Relaxed structures from a DFT study of these cases:
- F in place of one Al atom in the top plane of the Al/Ir-terminated IrAl(110) surface
- F in place of one Al atom 2.2 Å below the Al/Ir-terminated IrAl(110) surface
- F in place of one Al atom 4.4 Å below the Al/Ir-terminated IrAl(110) surface

They can include metastable forms, forms that only their symmetry keeps from distorting, and reference structures, such as a clean host or a free molecule. Many lattices were held, and may come from another functional. Learned potentials proposed many of the starting structures, and made any amorphous part.

A slab (23 Al, 1 F and 24 Ir atoms), relaxed in rev-vdW-DF2 with the first 16 atoms held:
48
Lattice="7.3646 0 0 -2.4549 6.9434 0 0 0 24.1" pbc="T T F"
Al 3.682 0 5.5
Ir 6.137 0.868 5.5
Al 1.227 1.736 5.5
Ir 3.682 2.604 5.5
Al -1.227 3.472 5.5
Ir 1.227 4.34 5.5
Al 3.682 5.207 5.5
Ir -1.227 6.075 5.5
Al 0 0 7.626
Ir 2.455 0.868 7.626
Al 4.91 1.736 7.626
Ir 0 2.604 7.626
Al 2.455 3.472 7.626
Ir 4.91 4.34 7.626
Al 0 5.207 7.626
Ir 2.455 6.075 7.626
Ir 6.135 0.869 9.746
Al 1.227 1.733 9.733
Al 6.136 3.471 9.738
Al 3.681 5.207 9.735
Ir -1.225 6.07 9.746
Al 1.229 6.941 9.738
Ir 3.68 2.602 9.757
Ir 1.229 4.338 9.757
Ir 2.448 0.857 11.849
Ir -0.001 2.596 11.845
Ir 4.908 4.344 11.848
Al 4.892 1.747 11.91
Al 2.464 3.468 11.913
Al 0.017 5.195 11.911
Ir 2.464 6.079 11.852
Al 4.908 6.94 11.881
Ir 6.144 0.864 13.922
Ir -1.247 6.068 13.925
Al 3.678 0.002 14.011
Al 1.259 1.76 14.005
Ir 3.707 2.594 14.001
Al -1.226 3.471 14.003
Ir 1.24 4.341 13.972
Al 3.661 5.185 14.057
Ir 2.366 0.774 15.987
Ir -0.016 2.55 15.958
Ir 5.02 4.458 15.995
Ir 2.468 6.183 16.011
Al 0.053 5.192 16.174
Al 7.327 0.012 16.257
Al 4.874 1.746 16.279
F 4.329 2.886 17.535

A slab (23 Al, 1 F and 24 Ir atoms), relaxed in rev-vdW-DF2 with the first 16 atoms held:
48
Lattice="7.3646 0 0 -2.4549 6.9434 0 0 0 24.1" pbc="T T F"
Al 3.682 0 5.5
Ir 6.137 0.868 5.5
Al 1.227 1.736 5.5
Ir 3.682 2.604 5.5
Al -1.227 3.472 5.5
Ir 1.227 4.34 5.5
Al 3.682 5.207 5.5
Ir -1.227 6.075 5.5
Al 0 0 7.626
Ir 2.455 0.868 7.626
Al 4.91 1.736 7.626
Ir 0 2.604 7.626
Al 2.455 3.472 7.626
Ir 4.91 4.34 7.626
Al 0 5.207 7.626
Ir 2.455 6.075 7.626
Al 3.682 -0.001 9.727
Ir 6.129 0.864 9.738
Ir 3.682 2.595 9.738
Ir 1.228 4.348 9.738
Ir -1.219 6.078 9.738
Al 1.217 1.743 9.755
Al -1.227 3.471 9.75
Al 3.693 5.2 9.755
Ir 2.479 0.851 11.824
Ir 0.015 2.593 11.835
Ir 4.896 4.349 11.835
Ir 2.432 6.092 11.824
Al 4.938 1.774 11.944
Al 2.455 3.471 11.878
Al -0.027 5.168 11.944
Al -2.454 6.943 11.878
Al 1.268 1.708 13.93
Al 3.644 5.235 13.93
Al 3.683 0 14.043
Ir 6.146 0.82 13.96
Ir 3.636 2.594 13.959
Ir 1.276 4.348 13.96
Ir -1.234 6.123 13.959
F -1.226 3.471 14.493
Ir 0.086 2.544 15.895
Ir 4.826 4.399 15.894
Ir 2.438 0.88 16.063
Ir 2.473 6.063 16.063
Al 4.885 1.7 16.206
Al 0.026 5.244 16.206
Al 2.457 3.472 16.294
Al -2.454 6.943 16.294

A slab (23 Al, 1 F and 24 Ir atoms), relaxed in rev-vdW-DF2 with the first 16 atoms held:
48
Lattice="7.3646 0 0 -2.4549 6.9434 0 0 0 24.1" pbc="T T F"
Al 3.682 0 5.5
Ir 6.137 0.868 5.5
Al 1.227 1.736 5.5
Ir 3.682 2.604 5.5
Al -1.227 3.472 5.5
Ir 1.227 4.34 5.5
Al 3.682 5.207 5.5
Ir -1.227 6.075 5.5
Al 0 0 7.626
Ir 2.455 0.868 7.626
Al 4.91 1.736 7.626
Ir 0 2.604 7.626
Al 2.455 3.472 7.626
Ir 4.91 4.34 7.626
Al 0 5.207 7.626
Ir 2.455 6.075 7.626
Ir 6.133 0.862 9.738
Ir 3.678 2.6 9.737
Al -1.226 3.473 9.749
Ir 1.231 4.346 9.738
Ir -1.22 6.082 9.739
Al 1.228 6.942 9.732
Al 1.213 1.746 9.759
Al 3.696 5.199 9.759
Ir 2.471 0.858 11.837
Ir 0.002 2.599 11.842
Ir 4.91 4.348 11.841
Ir 2.44 6.086 11.834
Al 4.929 1.773 11.892
Al 2.447 3.479 11.892
Al -0.026 5.175 11.917
Al -2.442 6.933 11.897
Ir 6.133 0.891 13.906
Al 1.255 1.721 13.948
Ir 3.714 2.627 13.909
Ir 1.199 4.335 13.94
Al 3.664 5.218 13.967
Ir -1.224 6.04 13.978
Al 1.226 6.942 13.996
Ir -0.028 2.616 15.853
Ir 4.896 4.225 15.876
Ir 2.461 0.911 15.981
Ir 2.464 6.07 16.005
Al 7.347 0.027 16.134
Al 4.912 1.712 16.132
Al 2.454 3.47 16.198
Al 0.022 5.22 16.27
F -0.976 5.225 17.723

A slab (23 Al, 1 F and 24 Ir atoms), relaxed in rev-vdW-DF2 with the first 16 atoms held:
48
Lattice="7.3646 0 0 -2.4549 6.9434 0 0 0 24.1" pbc="T T F"
Al 3.682 0 5.5
Ir 6.137 0.868 5.5
Al 1.227 1.736 5.5
Ir 3.682 2.604 5.5
Al -1.227 3.472 5.5
Ir 1.227 4.34 5.5
Al 3.682 5.207 5.5
Ir -1.227 6.075 5.5
Al 0 0 7.626
Ir 2.455 0.868 7.626
Al 4.91 1.736 7.626
Ir 0 2.604 7.626
Al 2.455 3.472 7.626
Ir 4.91 4.34 7.626
Al 0 5.207 7.626
Ir 2.455 6.075 7.626
Ir 6.1 0.893 9.695
Ir 3.665 2.615 9.718
Ir 1.244 4.327 9.718
Ir -1.191 6.049 9.695
Al 1.203 1.701 9.787
Al 6.137 3.471 9.751
Al 3.707 5.242 9.787
Al 1.227 6.942 9.751
F 7.364 -0.001 11.83
Ir 2.5 0.889 11.861
Al 4.919 1.727 11.868
Ir 0.006 2.653 11.861
Al 2.454 3.47 11.87
Ir 4.903 4.287 11.862
Al -0.01 5.213 11.868
Ir 2.408 6.051 11.861
Ir 6.112 0.882 13.946
Ir -1.204 6.055 13.946
Al 1.207 1.704 13.977
Ir 3.663 2.613 13.961
Al 6.136 3.468 14.011
Ir 1.244 4.324 13.96
Al 3.701 5.232 13.977
Al 1.226 6.94 14.011
Ir 2.455 0.88 16.019
Ir 0.014 2.606 16.02
Ir 4.894 4.33 16.02
Ir 2.453 6.056 16.019
Al 4.942 1.709 16.162
Al 2.454 3.468 16.22
Al -0.034 5.227 16.162
Al 4.909 6.94 16.215

A slab (23 Al, 1 F and 24 Ir atoms), relaxed in rev-vdW-DF2 with the first 16 atoms held:
48
Lattice="7.3646 0 0 -2.4549 6.9434 0 0 0 24.1" pbc="T T F"
Al 3.682 0 5.5
Ir 6.137 0.868 5.5
Al 1.227 1.736 5.5
Ir 3.682 2.604 5.5
Al -1.227 3.472 5.5
Ir 1.227 4.34 5.5
Al 3.682 5.207 5.5
Ir -1.227 6.075 5.5
Al 0 0 7.626
Ir 2.455 0.868 7.626
Al 4.91 1.736 7.626
Ir 0 2.604 7.626
Al 2.455 3.472 7.626
Ir 4.91 4.34 7.626
Al 0 5.207 7.626
Ir 2.455 6.075 7.626
Ir 6.129 0.877 9.727
Ir 3.664 2.621 9.704
Al 6.117 3.488 9.73
Ir 1.25 4.328 9.704
Ir -1.215 6.07 9.727
Al 1.25 6.929 9.73
Al 1.197 1.692 9.785
Al 3.712 5.249 9.812
Ir 2.529 0.849 11.795
Al 4.889 1.728 11.817
Ir -0.041 2.667 11.795
Al 0.001 5.184 11.817
Al 2.438 3.446 11.876
Ir 4.888 4.299 11.878
Ir 2.425 6.041 11.878
F 0.235 0.331 12.884
Ir 5.82 0.886 13.962
Al 1.172 1.656 13.955
Ir 3.569 2.538 13.968
Al 6.075 3.355 14.022
Ir 1.204 4.21 13.968
Al 3.626 5.127 14.004
Ir -1.104 5.781 13.963
Al 1.14 6.845 14.022
Ir 2.32 0.732 16
Ir -0.081 2.43 16
Ir 4.809 4.208 16.044
Ir 2.367 5.937 16.044
Al 4.792 1.604 16.235
Al 2.369 3.348 16.239
Al -0.083 5.05 16.235
Al 4.808 6.798 16.244
